Relaxed surfaces of RuOs2O6 (Pnnm)

Miller indices refer to the conventional cell with roughly a = 13.4 Å, b = 4.5 Å, c = 3.2 Å. A slab's termination, or an adsorbate's site, needn't be the most stable one. Unless it was free, the lattice is the bulk crystal's, which may come from another functional.

A (310) slab (48 O, 16 Os and 8 Ru atoms, net moment 4.2 μB), relaxed in r2SCAN:
72
Lattice="3.1657 0 0 0 19.0312 0 0 0 26.4366" pbc="T T F"
O 0 3.152 7.238
O 0 15.85 7.231
O 0 9.502 7.253
Ru 1.583 3.154 8.321
Os 1.583 9.526 8.346
Os 1.583 15.83 8.332
O 1.583 1.169 8.4
O 1.583 5.149 8.372
O 1.583 7.546 8.394
O 1.583 11.453 8.424
O 1.583 13.902 8.407
O 1.583 17.804 8.395
Os 0 6.328 8.598
Ru 0 12.678 8.567
Os 0 19.02 8.586
O 0 15.847 9.603
O 0 3.158 9.67
O 0 9.512 9.657
O 0 6.342 10.442
O 0 12.678 10.467
O 0 19.024 10.463
O 1.583 1.933 11.622
Os 0 3.169 11.567
O 1.583 4.365 11.624
O 1.583 8.308 11.613
Os 0 9.508 11.602
O 1.583 10.747 11.612
O 1.583 14.612 11.601
Ru 0 15.854 11.569
O 1.583 17.097 11.595
Ru 1.583 6.337 11.686
Os 1.583 12.704 11.661
Os 1.583 19.006 11.691
O 0 6.333 12.932
O 0 12.695 12.905
O 0 19.02 12.897
O 0 3.158 13.532
O 0 9.52 13.504
O 0 15.864 13.539
Os 1.583 15.878 14.746
O 1.583 1.242 14.835
Os 1.583 3.15 14.775
O 1.583 5.107 14.824
Os 0 6.345 14.834
O 1.583 7.546 14.823
Ru 1.583 9.516 14.75
O 1.583 11.488 14.813
O 1.583 13.92 14.815
O 1.583 17.787 14.842
Ru 0 -0.001 14.867
Os 0 12.684 14.87
O 0 3.175 15.97
O 0 9.511 15.995
O 0 15.861 15.973
O 0 0.006 16.834
O 0 6.341 16.779
O 0 12.696 16.767
Os 0 9.525 17.839
Ru 0 3.175 17.869
Os 0 15.864 17.851
O 1.583 1.951 18.03
O 1.583 4.4 18.012
O 1.583 8.307 18.043
O 1.583 14.684 18.036
O 1.583 17.08 18.042
Os 1.583 0.024 18.104
Os 1.583 6.327 18.091
O 1.583 10.705 18.065
Ru 1.583 12.7 18.115
O 0 0.003 19.206
O 0 6.351 19.183
O 0 12.702 19.199

A (210) slab (36 O, 12 Os and 6 Ru atoms, net moment 3 μB), relaxed in r2SCAN with the first 21 atoms held:
54
Lattice="3.1657 0 0 0 16.1675 0 0 0 26.7807" pbc="T T F"
O 1.583 6.273 11.266
Os 0 7.446 11.525
O 1.583 8.67 11.748
O 0 0.854 12.149
O 0 4.09 12.103
Os 1.583 10.588 12.126
O 1.583 12.445 12.51
Ru 0 13.674 12.745
O 1.583 14.902 12.981
O 0 10.325 13.342
Os 1.583 0.592 13.365
O 0 7.089 13.388
O 1.583 2.51 13.743
Os 0 3.733 13.966
O 1.583 4.906 14.224
O 0 0.381 14.547
Ru 1.583 6.837 14.612
O 0 13.292 14.677
O 1.583 8.767 15
Os 0 9.94 15.258
O 1.583 11.164 15.482
O 1.583 3.945 7.236
O 0 8.276 7.254
Os 0 4.898 7.815
O 1.583 6.167 7.983
Os 1.583 8.094 8.329
O 0 14.509 8.474
O 1.583 9.982 8.74
Ru 0 11.159 9.099
O 1.583 12.385 9.214
Os 1.583 14.285 9.544
O 0 4.578 9.649
O 0 7.838 9.615
O 1.583 0.057 9.924
Os 0 1.219 10.312
O 1.583 2.414 10.42
O 0 14.059 10.801
Ru 1.583 4.346 10.866
O 0 10.794 10.958
O 0 6.6 15.825
O 0 3.347 15.881
Os 1.583 13.071 15.922
O 1.583 14.967 16.294
Ru 0 0.021 16.411
O 1.583 1.198 16.765
O 0 12.853 16.997
O 0 9.592 17.119
Os 1.583 3.084 17.169
O 1.583 5.029 17.529
Os 0 6.252 17.644
O 1.583 7.364 18.098
O 0 2.903 18.244
Ru 1.583 9.286 18.42
O 0 9.24 19.49

A (011) slab (48 O, 16 Os and 8 Ru atoms), relaxed in r2SCAN:
72
Lattice="5.4938 0 0 0 13.4442 0 0 0 23.7893" pbc="T T F"
O 4.38 3.143 7.316
O 1.634 3.58 7.316
O 1.572 8.055 7.286
O 4.318 12.112 7.285
O 4.343 7.675 7.409
O 1.596 12.492 7.408
Os 2.85 2.344 8.04
Os 0.103 4.378 8.04
Ru 2.799 6.781 8.064
Os 0.112 8.801 8.057
Os 2.859 11.366 8.057
Ru 0.052 13.386 8.063
O 3.902 0.917 8.816
O 1.196 1.393 8.829
O 3.943 5.329 8.83
O 1.155 5.805 8.816
O 3.886 9.896 8.83
O 1.14 10.271 8.83
O 2.556 3.101 9.829
O 5.303 3.621 9.829
O 2.556 7.606 9.827
O 5.275 8.141 9.841
O 2.528 12.026 9.841
O 5.303 12.561 9.826
Ru 3.68 0.021 10.6
Os 0.951 2.212 10.6
Os 3.698 4.51 10.6
Ru 0.933 6.702 10.6
Os 3.651 8.968 10.585
Os 0.905 11.199 10.585
O 2.04 0.874 11.391
O 4.821 1.402 11.412
O 2.074 5.32 11.412
O 4.787 5.848 11.391
O 2.019 9.816 11.392
O 4.766 10.351 11.392
O 0.749 3.094 12.397
O 3.496 3.628 12.397
O 0.728 7.596 12.398
O 3.441 8.125 12.377
O 0.694 12.042 12.377
O 3.475 12.57 12.398
Os 4.611 2.245 13.204
Os 1.864 4.476 13.204
Ru 4.582 6.743 13.189
Os 1.817 8.934 13.189
Os 4.564 11.232 13.189
Ru 1.835 13.424 13.19
O 2.987 1.419 13.948
O 0.24 5.303 13.948
O 0.212 0.883 13.963
O 2.959 5.838 13.962
O 0.212 9.823 13.96
O 2.959 10.343 13.96
O 4.375 3.173 14.959
O 1.629 3.548 14.959
O 4.36 7.639 14.973
O 1.572 8.115 14.959
O 4.319 12.051 14.96
O 1.613 12.527 14.973
Ru 5.463 0.058 15.726
Os 2.656 2.078 15.732
Os 5.403 4.644 15.732
Ru 2.716 6.664 15.726
Os 5.412 9.066 15.749
Os 2.665 11.1 15.75
O 3.919 0.952 16.381
O 1.172 5.77 16.38
O 1.197 1.332 16.504
O 3.943 5.39 16.503
O 3.881 9.864 16.473
O 1.135 10.302 16.473

A (301) slab (48 O, 16 Os and 8 Ru atoms), relaxed in r2SCAN:
72
Lattice="4.49 0 0 0 16.4603 0 0 0 23.7808" pbc="T T F"
O 3.15 2.506 7.288
O 3.564 5.263 7.335
O 3.585 10.736 7.288
O 3.171 13.493 7.335
O 3.19 7.998 7.36
O 3.545 16.228 7.36
Ru 4.414 3.727 8.049
Ru 2.321 11.958 8.049
Os 2.376 1.046 8.051
Os 2.37 6.453 8.054
Os 4.359 9.277 8.052
Os 4.365 14.683 8.054
O 0.922 2.041 8.806
O 1.383 4.846 8.836
O 0.918 7.554 8.814
O 1.323 10.271 8.806
O 0.862 13.076 8.836
O 1.327 15.785 8.814
O 3.071 0.69 9.824
O 3.622 3.471 9.829
O 3.118 6.192 9.834
O 3.664 8.92 9.824
O 3.112 11.701 9.829
O 3.617 14.422 9.834
Ru 0.019 1.835 10.594
Os 2.255 4.561 10.586
Os 0.042 7.335 10.594
Ru 2.226 10.065 10.594
Os 4.48 12.791 10.586
Os 2.203 15.565 10.594
O 0.857 0.183 11.386
O 1.422 2.956 11.403
O 0.879 5.687 11.389
O 1.388 8.413 11.386
O 0.823 11.186 11.403
O 1.366 13.918 11.389
O 3.633 1.644 12.395
O 3.124 4.369 12.392
O 3.667 7.101 12.378
O 3.102 9.874 12.395
O 3.611 12.599 12.392
O 3.068 15.331 12.378
Os 2.287 2.722 13.187
Os 0.01 5.496 13.195
Ru 2.264 8.222 13.187
Os 4.448 10.952 13.187
Os 2.235 13.726 13.195
Ru 4.471 16.452 13.187
O 0.873 3.864 13.947
O 1.372 12.095 13.947
O 1.419 1.137 13.957
O 1.378 6.586 13.952
O 0.826 9.367 13.957
O 0.867 14.816 13.952
O 3.628 5.21 14.945
O 3.107 13.441 14.945
O 3.162 2.502 14.967
O 3.167 8.016 14.975
O 3.572 10.733 14.967
O 3.568 16.246 14.975
Os 2.114 0.78 15.729
Os 0.125 3.604 15.727
Ru 2.169 6.329 15.732
Os 0.131 9.01 15.729
Os 2.12 11.834 15.727
Ru 0.076 14.559 15.732
O 0.945 2.058 16.421
O 1.319 4.793 16.446
O 1.3 10.288 16.421
O 0.926 13.024 16.446
O 0.905 7.551 16.493
O 1.34 15.781 16.493

A (111) slab (60 O, 20 Os and 10 Ru atoms, net moment 1.7 μB), relaxed in r2SCAN with the first 35 atoms held:
90
Lattice="5.4938 0 0 1.8242 13.6909 0 0 0 27.51" pbc="T T F"
O 2.552 7.135 11.468
O 5.276 7.629 11.546
O 2.04 0.237 11.744
Os 3.683 3.929 11.662
O 4.81 0.724 11.854
Ru 0.923 6.112 12.073
O 2.53 11.5 12.291
O 5.299 11.988 12.401
Os 3.656 8.296 12.484
O 2.063 4.595 12.599
O 4.787 5.089 12.678
Os 6.403 10.533 12.914
O 0.731 2.23 13.16
O 3.478 2.712 13.253
Ru 3.67 12.713 13.343
O 2.037 9.023 13.433
O 4.784 9.505 13.526
Os 4.605 1.202 13.772
O 6.222 6.646 14.008
O 3.452 7.14 14.087
Os 1.859 3.44 14.203
O 2.04 13.439 14.285
O 2.985 0.235 14.395
Ru 4.592 5.623 14.614
O 6.199 11.011 14.832
O 3.475 11.499 14.942
Os 1.832 7.807 15.024
O 5.732 4.106 15.14
O 2.963 4.6 15.219
Os 4.579 10.044 15.455
O 4.4 1.741 15.701
O 1.653 2.223 15.794
Ru 1.845 12.224 15.884
O 5.707 8.534 15.974
O 2.96 9.016 16.067
O 6.086 12.485 7.348
O 3.387 12.872 7.475
Os 4.6 11.6 7.967
O 4.342 3.227 8.184
O 1.596 3.642 8.237
Ru 1.831 13.599 8.301
O 5.439 10.028 8.484
O 2.89 10.541 8.576
Os 2.81 2.289 8.731
O 4.253 7.592 8.981
Os 5.572 4.277 9.123
O 3.873 0.751 9.223
O 1.475 7.91 9.178
O 1.162 1.205 9.323
Ru 2.765 6.634 9.59
Os 5.457 8.718 9.842
O 4.3 12.019 9.829
O 7.074 12.493 9.889
O 3.899 5.085 10.077
O 1.113 5.501 10.176
Os 2.69 10.965 10.341
O 2.532 2.704 10.629
O 5.274 3.198 10.728
Ru 5.49 13.235 10.819
O 3.878 9.477 10.889
O 6.597 9.976 10.965
Os 0.934 1.684 11.22
Os 2.782 0.73 16.325
O 4.395 6.164 16.523
O 1.588 6.662 16.62
Os 5.529 2.931 16.749
O 5.712 12.956 16.813
O 2.998 13.464 16.908
Ru 2.758 5.182 17.234
O 4.328 10.517 17.362
O 1.604 11.023 17.469
O 3.909 3.582 17.636
Os 5.488 7.339 17.594
O 1.153 4.113 17.772
Os 2.646 9.515 17.934
O 2.547 1.29 18.228
O 5.294 1.678 18.291
Ru 5.449 11.811 18.392
O 3.808 8.011 18.519
O 1.145 8.538 18.481
Os 0.83 0.088 18.783
O 5.214 6.128 19.174
O 3.901 12.534 19.228
Os 3.583 2.571 19.251
Os 3.287 6.276 19.293
O 6.671 12.921 19.394
Ru 0.919 4.552 19.728
O 4.866 3.545 20.107
O 2.118 3.105 20.176
O 2.16 5.884 20.591

A (211) slab (60 O, 20 Os and 10 Ru atoms, net moment 6.5 μB), relaxed in r2SCAN:
90
Lattice="5.4938 0 0 -1.8454 14.4057 0 0 0 26.5771" pbc="T T F"
O 3.345 6.018 7.307
O 2.429 13.414 7.369
O -0.271 13.814 7.558
Os 0.921 12.451 7.802
O 1.73 10.798 8.006
O 0.498 8.284 8.126
O -0.783 11.329 8.211
O 3.229 8.578 8.305
Os 2.165 5.462 8.486
Ru 4.496 7.212 8.483
Ru -1.836 14.339 8.516
O 0.24 5.615 8.694
O 4.332 3.158 8.965
O 1.655 3.647 9.024
Os 1.738 9.271 9.108
Os 2.838 2.101 9.371
O 3.893 0.557 9.589
O 0.632 12.506 9.718
O 1.151 1.018 9.757
O 3.405 12.964 9.884
Os -0.99 11.382 10.028
Os -0.001 4.171 10.057
O 0.18 9.81 10.29
O 2.897 10.288 10.405
O 4.366 7.334 10.472
O 1.604 7.888 10.55
Ru 2.732 6.23 10.749
Ru 1.821 13.514 10.942
O 3.901 4.668 11.136
O 2.529 2.26 11.3
O 1.115 5.152 11.301
O -0.208 2.739 11.454
Os 0.003 8.35 11.633
Os 0.919 1.162 11.714
O -1.121 11.547 12.036
O 0.183 14.045 11.971
O 4.8 0.107 12.19
O 1.631 11.999 12.244
Os 2.737 10.458 12.423
Os 3.689 3.285 12.538
O 3.867 8.879 12.679
O 2.538 6.453 12.853
O 1.122 9.339 12.864
O -0.215 6.923 13.01
Ru 0.923 5.344 13.289
Ru 0 12.547 13.289
O 2.06 3.765 13.567
O 0.723 1.35 13.713
O 4.802 4.235 13.724
O 3.472 1.809 13.898
Os 3.65 7.404 14.039
Os 4.603 0.23 14.155
O -1.631 13.095 14.333
O 2.54 10.582 14.387
O 1.121 13.547 14.541
O -0.183 11.049 14.607
Os 1.842 2.338 14.945
Os 0.927 9.526 14.863
O 2.053 7.95 15.123
O 0.731 5.536 15.276
O -0.684 8.428 15.277
O 3.438 6.02 15.441
Ru 3.673 11.58 15.635
Ru 4.607 4.459 15.828
O 0.241 2.8 16.027
O 2.973 3.354 16.105
O 4.443 0.4 16.172
O 1.666 0.878 16.287
Os 1.846 6.517 16.52
Os 0.99 13.712 16.549
O 2.089 12.13 16.693
O 0.694 9.67 16.82
O -0.632 12.588 16.859
O 3.446 10.132 16.988
Os -0.993 8.588 17.206
Os 0.108 1.418 17.469
O 0.19 7.041 17.553
O 3.007 7.53 17.612
O 1.605 5.073 17.883
Ru 2.843 3.476 18.094
Os -0.32 5.226 18.091
Ru 1.836 10.755 18.061
O 4.11 2.111 18.272
O 0.783 13.765 18.366
O 1.348 2.404 18.452
O -1.73 14.296 18.571
Os -0.921 12.643 18.775
O 0.271 11.28 19.019
O 3.065 11.68 19.208
O 3.994 4.67 19.27
